Relaxed surfaces of AlOsRu6Ti6 (R-3m)

Miller indices refer to the conventional cell with roughly a = 4.3 Å, c = 37.1 Å. A slab's termination, or an adsorbate's site, needn't be the most stable one. Unless it was free, the lattice is the bulk crystal's, which may come from another functional.

A (11-26) slab (6 Al, 6 Os, 36 Ru and 36 Ti atoms), relaxed in r2SCAN with the first 32 atoms held:
84
Lattice="7.4877 0 0 2.4959 13.0981 0 0 0 26.6462" pbc="T T F"
Ti 7.488 2.135 11.135
Ru 8.736 8.67 11.13
Os 4.992 2.982 11.431
Al 6.24 9.531 11.431
Ti 2.496 3.829 11.727
Ru 3.744 10.392 11.732
Ru 7.488 4.656 12.016
Ti 8.736 11.117 11.985
Ti 4.992 5.52 12.318
Ru 6.24 12.047 12.31
Ru 2.496 6.302 12.592
Ti 3.744 12.829 12.584
Ru 6.24 0.595 12.886
Ti 7.488 7.232 12.917
Ti 3.744 1.422 13.175
Ru 4.992 7.956 13.17
Os 1.248 2.269 13.471
Al 2.496 8.818 13.471
Ti 6.24 3.115 13.767
Ru 7.488 9.679 13.772
Ti 4.992 10.403 14.025
Ru 3.744 3.942 14.056
Ti 1.248 4.806 14.358
Ru 2.496 11.334 14.351
Ru 6.24 5.589 14.632
Ti 7.488 12.116 14.624
Ru 4.992 12.98 14.926
Ti 3.744 6.519 14.957
Ti 7.488 0.709 15.215
Ru 8.736 7.243 15.21
Os 4.992 1.555 15.512
Al 6.24 8.104 15.512
Al 6.155 10.992 7.525
Os 4.935 4.523 7.574
Ti 2.577 5.235 7.746
Ru 3.741 11.917 7.852
Ti 8.748 12.563 8.036
Ru 7.455 6.161 8.122
Ti 5.025 6.957 8.227
Ru 3.763 0.32 8.339
Ti 1.264 1.196 8.484
Ru 2.594 7.644 8.619
Ru 6.306 1.925 8.864
Ti 7.526 8.594 8.857
Ti 3.791 2.851 9.036
Ru 5.028 9.366 9.084
Os 1.317 3.699 9.395
Al 2.526 10.221 9.372
Ti 6.272 4.522 9.645
Ru 7.533 11.076 9.687
Ti 4.975 11.857 9.945
Ru 3.756 5.381 10.012
Ti 1.252 6.211 10.267
Ru 2.489 12.738 10.298
Ti 4.976 0.472 10.547
Ru 6.238 7.033 10.576
Ru 2.49 1.313 10.847
Ti 3.745 7.932 10.864
Ti 2.501 2.385 15.828
Ru 3.751 8.944 15.812
Ru 7.49 3.229 16.096
Ti 8.731 9.689 16.066
Ti 4.988 4.084 16.391
Ru 6.245 10.604 16.353
Ru 2.476 4.907 16.642
Ti 3.765 11.404 16.644
Ti 7.464 5.804 16.993
Ru 8.713 12.28 17.002
Ru 4.935 6.533 17.253
Ti 3.719 0.016 17.37
Os 1.187 0.83 17.555
Al 2.469 7.429 17.562
Ru 7.442 8.312 17.824
Ti 6.199 1.76 17.862
Ru 3.686 2.611 18.039
Ti 4.958 8.987 18.077
Ti 1.219 3.333 18.446
Ru 2.382 10.017 18.354
Ru 6.276 4.138 18.552
Ti 7.464 10.626 18.642
Ru 5.022 11.411 18.787
Ti 3.611 5.12 18.866
Ru 1.244 5.715 19.072
Ti 2.559 12.321 19.131
